Relaxed surfaces of MnSc2S4 (Fd-3m)

Miller indices refer to the conventional cell with roughly a = 10.6 Å. A slab's termination, or an adsorbate's site, needn't be the most stable one. Unless it was free, the lattice is the bulk crystal's, which may come from another functional.

A (310) slab with CO added as an adsorbate (1 C, 12 Mn, 1 O, 48 S and 24 Sc atoms, net moment 2 μB), relaxed in RPBE with the first 59 atoms held:
86
Lattice="10.7216 0 0 0 16.9615 0 0 0 25.1659" pbc="T T F"
S 10.322 14.83 6.029
S 5.757 14.384 6.249
S 2.473 8.58 6.813
Sc 7.914 15.077 6.843
S 8.125 0.625 7.066
Sc 0.094 0.076 7.241
S 2.549 0.158 7.23
S 8.325 8.541 7.167
Sc 0.179 8.754 7.333
Mn 0.679 13.368 7.543
S 5.243 2.789 7.741
S 5.44 11.054 7.841
S 0.116 2.545 7.969
Sc 7.891 10.833 8.04
S 10.544 11.152 7.967
Sc 2.753 2.576 8.116
Mn 8.467 2.783 8.208
Mn 3.883 9.313 8.534
Sc 5.339 13.471 8.505
S 2.724 5.035 8.69
Mn 6.39 0.957 8.751
S 7.865 5.041 8.828
S 7.99 13.488 8.767
S 2.681 13.647 8.846
Sc 5.214 5.057 8.931
Sc 8.041 7.634 9.637
S 10.652 7.722 9.593
Sc 2.68 16.115 9.637
S 0.07 16.203 9.593
S 5.43 7.546 9.681
S 5.291 16.027 9.681
S 2.61 1.653 10.396
S 8.111 10.134 10.396
Sc 0 1.698 10.485
Mn 1.342 5.938 10.485
Sc 0 10.178 10.485
Mn 9.379 14.419 10.485
S 8.111 1.742 10.573
S 2.61 10.223 10.573
Sc 8.041 4.242 11.333
S 5.43 4.33 11.289
Sc 2.68 12.723 11.333
S 5.291 12.811 11.289
S 10.652 4.154 11.377
S 0.07 12.634 11.377
S 7.971 6.742 12.093
S 2.75 15.223 12.093
Mn 4.019 2.546 12.181
Sc 5.361 6.786 12.181
Mn 6.703 11.027 12.181
Sc 5.361 15.267 12.181
S 2.75 6.83 12.27
S 7.971 15.311 12.27
Sc 8.041 0.85 13.029
S 10.652 0.938 12.985
Sc 2.68 9.33 13.029
S 0.07 9.419 12.985
S 5.43 0.762 13.073
S 5.291 9.242 13.073
Sc 10.512 11.921 13.731
S 8.038 3.323 13.82
S 2.486 11.996 13.81
S 2.621 3.499 13.877
Mn 0.972 15.949 13.898
S 8.047 11.916 13.987
Mn 9.238 7.651 14.132
Sc 10.69 3.499 14.151
Mn 3.087 14.213 14.433
Sc 2.524 6.14 14.628
Sc 8.054 14.398 14.551
S 5.176 5.818 14.704
S 5.483 14.451 14.652
S 0.075 5.916 14.828
S 10.527 14.161 14.936
Mn 6.028 3.594 15.116
Sc 5.537 8.215 15.335
S 7.921 16.825 15.437
Sc 5.474 16.889 15.412
S 2.957 8.444 15.489
S 2.773 16.339 15.491
Sc 2.551 1.887 15.77
S 7.831 8.382 15.854
C 2.982 13.475 16.129
S 0.41 2.583 16.405
S 4.939 2.134 16.626
O 2.935 13.027 17.193

A (310) slab with CO added as an adsorbate (1 C, 12 Mn, 1 O, 48 S and 24 Sc atoms, net moment 2 μB), relaxed in RPBE with the first 59 atoms held:
86
Lattice="10.7216 0 0 0 16.9615 0 0 0 25.1659" pbc="T T F"
S 10.322 14.83 6.029
S 5.757 14.384 6.249
S 2.473 8.58 6.813
Sc 7.914 15.077 6.843
S 8.125 0.625 7.066
Sc 0.094 0.076 7.241
S 2.549 0.158 7.23
S 8.325 8.541 7.167
Sc 0.179 8.754 7.333
Mn 0.679 13.368 7.543
S 5.243 2.789 7.741
S 5.44 11.054 7.841
S 0.116 2.545 7.969
Sc 7.891 10.833 8.04
S 10.544 11.152 7.967
Sc 2.753 2.576 8.116
Mn 8.467 2.783 8.208
Mn 3.883 9.313 8.534
Sc 5.339 13.471 8.505
S 2.724 5.035 8.69
Mn 6.39 0.957 8.751
S 7.865 5.041 8.828
S 7.99 13.488 8.767
S 2.681 13.647 8.846
Sc 5.214 5.057 8.931
Sc 8.041 7.634 9.637
S 10.652 7.722 9.593
Sc 2.68 16.115 9.637
S 0.07 16.203 9.593
S 5.43 7.546 9.681
S 5.291 16.027 9.681
S 2.61 1.653 10.396
S 8.111 10.134 10.396
Sc 0 1.698 10.485
Mn 1.342 5.938 10.485
Sc 0 10.178 10.485
Mn 9.379 14.419 10.485
S 8.111 1.742 10.573
S 2.61 10.223 10.573
Sc 8.041 4.242 11.333
S 5.43 4.33 11.289
Sc 2.68 12.723 11.333
S 5.291 12.811 11.289
S 10.652 4.154 11.377
S 0.07 12.634 11.377
S 7.971 6.742 12.093
S 2.75 15.223 12.093
Mn 4.019 2.546 12.181
Sc 5.361 6.786 12.181
Mn 6.703 11.027 12.181
Sc 5.361 15.267 12.181
S 2.75 6.83 12.27
S 7.971 15.311 12.27
Sc 8.041 0.85 13.029
S 10.652 0.938 12.985
Sc 2.68 9.33 13.029
S 0.07 9.419 12.985
S 5.43 0.762 13.073
S 5.291 9.242 13.073
Sc 10.578 11.908 13.733
S 8.023 3.331 13.826
S 2.504 11.925 13.841
S 2.591 3.476 13.864
Mn 1.037 16.013 13.912
S 8.088 11.934 13.978
Sc 10.68 3.517 14.135
Mn 9.244 7.653 14.127
Mn 3.103 14.182 14.462
Sc 8.119 14.39 14.55
Sc 2.547 6.113 14.619
S 5.202 5.758 14.672
S 5.477 14.422 14.699
S 0.087 5.923 14.822
S 10.611 14.183 14.921
Mn 6.219 3.647 15.337
Sc 5.544 8.158 15.316
S 7.91 16.81 15.44
Sc 5.462 16.887 15.408
S 2.981 8.404 15.497
S 2.773 16.353 15.608
Sc 2.514 1.901 15.784
S 7.834 8.372 15.854
S 0.374 2.585 16.398
S 4.942 2.191 16.58
C 7.218 3.983 16.828
O 7.82 4.22 17.786

A (310) slab with H2O added as an adsorbate (2 H, 12 Mn, 1 O, 48 S and 24 Sc atoms), relaxed in RPBE with the first 59 atoms held:
87
Lattice="10.7216 0 0 0 16.9615 0 0 0 25.1659" pbc="T T F"
S 10.322 14.83 6.029
S 5.757 14.384 6.249
S 2.473 8.58 6.813
Sc 7.914 15.077 6.843
S 8.125 0.625 7.066
Sc 0.094 0.076 7.241
S 2.549 0.158 7.23
S 8.325 8.541 7.167
Sc 0.179 8.754 7.333
Mn 0.679 13.368 7.543
S 5.243 2.789 7.741
S 5.44 11.054 7.841
S 0.116 2.545 7.969
Sc 7.891 10.833 8.04
S 10.544 11.152 7.967
Sc 2.753 2.576 8.116
Mn 8.467 2.783 8.208
Mn 3.883 9.313 8.534
Sc 5.339 13.471 8.505
S 2.724 5.035 8.69
Mn 6.39 0.957 8.751
S 7.865 5.041 8.828
S 7.99 13.488 8.767
S 2.681 13.647 8.846
Sc 5.214 5.057 8.931
Sc 8.041 7.634 9.637
S 10.652 7.722 9.593
Sc 2.68 16.115 9.637
S 0.07 16.203 9.593
S 5.43 7.546 9.681
S 5.291 16.027 9.681
S 2.61 1.653 10.396
S 8.111 10.134 10.396
Sc 0 1.698 10.485
Mn 1.342 5.938 10.485
Sc 0 10.178 10.485
Mn 9.379 14.419 10.485
S 8.111 1.742 10.573
S 2.61 10.223 10.573
Sc 8.041 4.242 11.333
S 5.43 4.33 11.289
Sc 2.68 12.723 11.333
S 5.291 12.811 11.289
S 10.652 4.154 11.377
S 0.07 12.634 11.377
S 7.971 6.742 12.093
S 2.75 15.223 12.093
Mn 4.019 2.546 12.181
Sc 5.361 6.786 12.181
Mn 6.703 11.027 12.181
Sc 5.361 15.267 12.181
S 2.75 6.83 12.27
S 7.971 15.311 12.27
Sc 8.041 0.85 13.029
S 10.652 0.938 12.985
Sc 2.68 9.33 13.029
S 0.07 9.419 12.985
S 5.43 0.762 13.073
S 5.291 9.242 13.073
S 8.045 3.326 13.82
S 2.528 11.917 13.842
S 2.639 3.493 13.902
Sc 10.569 11.868 13.896
S 8.054 11.974 13.946
Mn 1.052 16.018 13.891
Mn 9.268 7.649 14.069
Sc 10.7 3.495 14.155
Mn 3.102 14.18 14.458
Sc 2.541 6.131 14.625
Sc 8.117 14.413 14.551
S 5.211 5.84 14.714
S 5.473 14.432 14.704
S 0.091 5.926 14.83
S 10.605 14.229 14.909
Mn 6.037 3.595 15.112
Sc 5.572 8.237 15.324
S 7.905 16.831 15.44
Sc 5.451 16.896 15.425
S 2.99 8.435 15.527
S 2.767 16.354 15.6
Sc 2.554 1.894 15.824
S 7.897 8.501 15.814
O 10.48 10.802 15.931
H 9.677 10.231 16.017
H 0.51 10.219 16.15
S 0.398 2.602 16.414
S 4.958 2.152 16.638

A (310) slab with H2O added as an adsorbate (2 H, 12 Mn, 1 O, 48 S and 24 Sc atoms), relaxed in RPBE with the first 59 atoms held:
87
Lattice="10.7216 0 0 0 16.9615 0 0 0 25.1659" pbc="T T F"
S 10.322 14.83 6.029
S 5.757 14.384 6.249
S 2.473 8.58 6.813
Sc 7.914 15.077 6.843
S 8.125 0.625 7.066
Sc 0.094 0.076 7.241
S 2.549 0.158 7.23
S 8.325 8.541 7.167
Sc 0.179 8.754 7.333
Mn 0.679 13.368 7.543
S 5.243 2.789 7.741
S 5.44 11.054 7.841
S 0.116 2.545 7.969
Sc 7.891 10.833 8.04
S 10.544 11.152 7.967
Sc 2.753 2.576 8.116
Mn 8.467 2.783 8.208
Mn 3.883 9.313 8.534
Sc 5.339 13.471 8.505
S 2.724 5.035 8.69
Mn 6.39 0.957 8.751
S 7.865 5.041 8.828
S 7.99 13.488 8.767
S 2.681 13.647 8.846
Sc 5.214 5.057 8.931
Sc 8.041 7.634 9.637
S 10.652 7.722 9.593
Sc 2.68 16.115 9.637
S 0.07 16.203 9.593
S 5.43 7.546 9.681
S 5.291 16.027 9.681
S 2.61 1.653 10.396
S 8.111 10.134 10.396
Sc 0 1.698 10.485
Mn 1.342 5.938 10.485
Sc 0 10.178 10.485
Mn 9.379 14.419 10.485
S 8.111 1.742 10.573
S 2.61 10.223 10.573
Sc 8.041 4.242 11.333
S 5.43 4.33 11.289
Sc 2.68 12.723 11.333
S 5.291 12.811 11.289
S 10.652 4.154 11.377
S 0.07 12.634 11.377
S 7.971 6.742 12.093
S 2.75 15.223 12.093
Mn 4.019 2.546 12.181
Sc 5.361 6.786 12.181
Mn 6.703 11.027 12.181
Sc 5.361 15.267 12.181
S 2.75 6.83 12.27
S 7.971 15.311 12.27
Sc 8.041 0.85 13.029
S 10.652 0.938 12.985
Sc 2.68 9.33 13.029
S 0.07 9.419 12.985
S 5.43 0.762 13.073
S 5.291 9.242 13.073
Sc 10.567 11.897 13.734
S 8.033 3.312 13.819
S 2.63 3.467 13.893
S 2.502 11.938 13.86
Mn 1.022 16.02 13.934
S 8.058 11.909 14.047
Mn 9.29 7.602 14.087
Sc 10.702 3.489 14.163
Mn 3.103 14.214 14.438
Sc 2.554 6.139 14.627
Sc 8.113 14.408 14.553
S 5.175 5.879 14.731
S 5.475 14.418 14.71
S 0.099 5.884 14.834
S 10.597 14.172 14.917
Mn 6.03 3.676 15.128
Sc 5.557 8.372 15.41
S 7.914 16.805 15.443
Sc 5.457 16.907 15.426
S 2.902 8.441 15.46
S 2.766 16.343 15.609
Sc 2.563 1.899 15.826
S 7.89 8.269 15.808
H 6.317 10.935 15.987
H 4.754 11.026 15.999
O 5.504 10.472 16.284
S 0.399 2.565 16.417
S 4.977 2.153 16.621

A (310) slab with H2O added as an adsorbate (2 H, 12 Mn, 1 O, 48 S and 24 Sc atoms), relaxed in RPBE with the first 59 atoms held:
87
Lattice="10.7216 0 0 0 16.9615 0 0 0 25.1659" pbc="T T F"
S 10.322 14.83 6.029
S 5.757 14.384 6.249
S 2.473 8.58 6.813
Sc 7.914 15.077 6.843
S 8.125 0.625 7.066
Sc 0.094 0.076 7.241
S 2.549 0.158 7.23
S 8.325 8.541 7.167
Sc 0.179 8.754 7.333
Mn 0.679 13.368 7.543
S 5.243 2.789 7.741
S 5.44 11.054 7.841
S 0.116 2.545 7.969
Sc 7.891 10.833 8.04
S 10.544 11.152 7.967
Sc 2.753 2.576 8.116
Mn 8.467 2.783 8.208
Mn 3.883 9.313 8.534
Sc 5.339 13.471 8.505
S 2.724 5.035 8.69
Mn 6.39 0.957 8.751
S 7.865 5.041 8.828
S 7.99 13.488 8.767
S 2.681 13.647 8.846
Sc 5.214 5.057 8.931
Sc 8.041 7.634 9.637
S 10.652 7.722 9.593
Sc 2.68 16.115 9.637
S 0.07 16.203 9.593
S 5.43 7.546 9.681
S 5.291 16.027 9.681
S 2.61 1.653 10.396
S 8.111 10.134 10.396
Sc 0 1.698 10.485
Mn 1.342 5.938 10.485
Sc 0 10.178 10.485
Mn 9.379 14.419 10.485
S 8.111 1.742 10.573
S 2.61 10.223 10.573
Sc 8.041 4.242 11.333
S 5.43 4.33 11.289
Sc 2.68 12.723 11.333
S 5.291 12.811 11.289
S 10.652 4.154 11.377
S 0.07 12.634 11.377
S 7.971 6.742 12.093
S 2.75 15.223 12.093
Mn 4.019 2.546 12.181
Sc 5.361 6.786 12.181
Mn 6.703 11.027 12.181
Sc 5.361 15.267 12.181
S 2.75 6.83 12.27
S 7.971 15.311 12.27
Sc 8.041 0.85 13.029
S 10.652 0.938 12.985
Sc 2.68 9.33 13.029
S 0.07 9.419 12.985
S 5.43 0.762 13.073
S 5.291 9.242 13.073
Sc 10.576 11.918 13.735
S 8.055 3.307 13.806
S 2.504 11.926 13.841
S 2.595 3.477 13.877
Mn 1.038 16.019 13.921
S 8.083 11.912 13.995
Sc 10.693 3.479 14.125
Mn 9.25 7.641 14.107
Mn 3.109 14.197 14.463
Sc 2.525 6.105 14.611
Sc 8.104 14.394 14.551
S 5.157 5.809 14.667
S 5.474 14.438 14.705
S 0.067 5.907 14.825
S 10.602 14.182 14.919
Sc 5.491 8.185 15.317
S 7.919 16.804 15.439
Sc 5.459 16.934 15.425
Mn 6.393 3.851 15.535
S 2.953 8.411 15.506
S 2.766 16.373 15.602
Sc 2.569 1.931 15.831
S 7.81 8.143 15.933
S 0.393 2.626 16.422
S 4.979 2.19 16.596
H 7.759 5.944 16.643
O 7.675 4.979 16.89
H 8.591 4.663 16.995

A (310) slab with H2O added as an adsorbate (2 H, 12 Mn, 1 O, 48 S and 24 Sc atoms), relaxed in RPBE with the first 59 atoms held:
87
Lattice="10.7216 0 0 0 16.9615 0 0 0 25.1659" pbc="T T F"
S 10.322 14.83 6.029
S 5.757 14.384 6.249
S 2.473 8.58 6.813
Sc 7.914 15.077 6.843
S 8.125 0.625 7.066
Sc 0.094 0.076 7.241
S 2.549 0.158 7.23
S 8.325 8.541 7.167
Sc 0.179 8.754 7.333
Mn 0.679 13.368 7.543
S 5.243 2.789 7.741
S 5.44 11.054 7.841
S 0.116 2.545 7.969
Sc 7.891 10.833 8.04
S 10.544 11.152 7.967
Sc 2.753 2.576 8.116
Mn 8.467 2.783 8.208
Mn 3.883 9.313 8.534
Sc 5.339 13.471 8.505
S 2.724 5.035 8.69
Mn 6.39 0.957 8.751
S 7.865 5.041 8.828
S 7.99 13.488 8.767
S 2.681 13.647 8.846
Sc 5.214 5.057 8.931
Sc 8.041 7.634 9.637
S 10.652 7.722 9.593
Sc 2.68 16.115 9.637
S 0.07 16.203 9.593
S 5.43 7.546 9.681
S 5.291 16.027 9.681
S 2.61 1.653 10.396
S 8.111 10.134 10.396
Sc 0 1.698 10.485
Mn 1.342 5.938 10.485
Sc 0 10.178 10.485
Mn 9.379 14.419 10.485
S 8.111 1.742 10.573
S 2.61 10.223 10.573
Sc 8.041 4.242 11.333
S 5.43 4.33 11.289
Sc 2.68 12.723 11.333
S 5.291 12.811 11.289
S 10.652 4.154 11.377
S 0.07 12.634 11.377
S 7.971 6.742 12.093
S 2.75 15.223 12.093
Mn 4.019 2.546 12.181
Sc 5.361 6.786 12.181
Mn 6.703 11.027 12.181
Sc 5.361 15.267 12.181
S 2.75 6.83 12.27
S 7.971 15.311 12.27
Sc 8.041 0.85 13.029
S 10.652 0.938 12.985
Sc 2.68 9.33 13.029
S 0.07 9.419 12.985
S 5.43 0.762 13.073
S 5.291 9.242 13.073
Sc 10.569 11.904 13.718
S 8.048 3.32 13.82
S 2.499 11.887 13.822
S 2.632 3.487 13.9
Mn 1.101 15.989 13.868
S 8.085 11.938 13.98
Mn 9.239 7.652 14.13
Sc 10.702 3.491 14.159
Sc 2.53 6.134 14.625
Sc 8.116 14.402 14.554
S 5.187 5.813 14.695
S 5.493 14.432 14.715
S 0.081 5.918 14.819
Mn 3.111 14.039 14.842
S 10.628 14.173 14.94
Mn 6.053 3.603 15.123
Sc 5.55 8.204 15.326
S 7.921 16.815 15.437
Sc 5.46 16.903 15.426
S 2.979 8.427 15.521
S 2.779 16.403 15.599
Sc 2.567 1.93 15.849
S 7.841 8.389 15.865
S 0.402 2.615 16.431
S 4.984 2.155 16.651
H 2.55 12.267 16.897
O 2.702 13.228 16.948
H 1.844 13.603 17.222

A (310) slab (12 Mn, 48 S and 24 Sc atoms), relaxed in RPBE with the first 59 atoms held:
84
Lattice="10.7216 0 0 0 16.9615 0 0 0 25.1659" pbc="T T F"
S 10.322 14.83 6.029
S 5.757 14.384 6.249
S 2.473 8.58 6.813
Sc 7.914 15.077 6.843
S 8.125 0.625 7.066
Sc 0.094 0.076 7.241
S 2.549 0.158 7.23
S 8.325 8.541 7.167
Sc 0.179 8.754 7.333
Mn 0.679 13.368 7.543
S 5.243 2.789 7.741
S 5.44 11.054 7.841
S 0.116 2.545 7.969
Sc 7.891 10.833 8.04
S 10.544 11.152 7.967
Sc 2.753 2.576 8.116
Mn 8.467 2.783 8.208
Mn 3.883 9.313 8.534
Sc 5.339 13.471 8.505
S 2.724 5.035 8.69
Mn 6.39 0.957 8.751
S 7.865 5.041 8.828
S 7.99 13.488 8.767
S 2.681 13.647 8.846
Sc 5.214 5.057 8.931
Sc 8.041 7.634 9.637
S 10.652 7.722 9.593
Sc 2.68 16.115 9.637
S 0.07 16.203 9.593
S 5.43 7.546 9.681
S 5.291 16.027 9.681
S 2.61 1.653 10.396
S 8.111 10.134 10.396
Sc 0 1.698 10.485
Mn 1.342 5.938 10.485
Sc 0 10.178 10.485
Mn 9.379 14.419 10.485
S 8.111 1.742 10.573
S 2.61 10.223 10.573
Sc 8.041 4.242 11.333
S 5.43 4.33 11.289
Sc 2.68 12.723 11.333
S 5.291 12.811 11.289
S 10.652 4.154 11.377
S 0.07 12.634 11.377
S 7.971 6.742 12.093
S 2.75 15.223 12.093
Mn 4.019 2.546 12.181
Sc 5.361 6.786 12.181
Mn 6.703 11.027 12.181
Sc 5.361 15.267 12.181
S 2.75 6.83 12.27
S 7.971 15.311 12.27
Sc 8.041 0.85 13.029
S 10.652 0.938 12.985
Sc 2.68 9.33 13.029
S 0.07 9.419 12.985
S 5.43 0.762 13.073
S 5.291 9.242 13.073
Sc 10.577 11.908 13.734
S 8.046 3.318 13.819
S 2.505 11.923 13.839
S 2.618 3.478 13.888
Mn 1.029 16.007 13.915
S 8.087 11.928 13.976
Mn 9.235 7.652 14.134
Sc 10.698 3.494 14.161
Mn 3.106 14.181 14.459
Sc 8.114 14.387 14.55
Sc 2.525 6.132 14.626
S 5.178 5.815 14.702
S 5.476 14.417 14.697
S 0.076 5.913 14.823
S 10.604 14.176 14.925
Mn 6.052 3.61 15.129
Sc 5.536 8.216 15.335
S 7.91 16.805 15.436
Sc 5.455 16.886 15.424
S 2.96 8.424 15.498
S 2.763 16.339 15.604
Sc 2.553 1.89 15.814
S 7.83 8.379 15.862
S 0.401 2.583 16.418
S 4.96 2.14 16.629
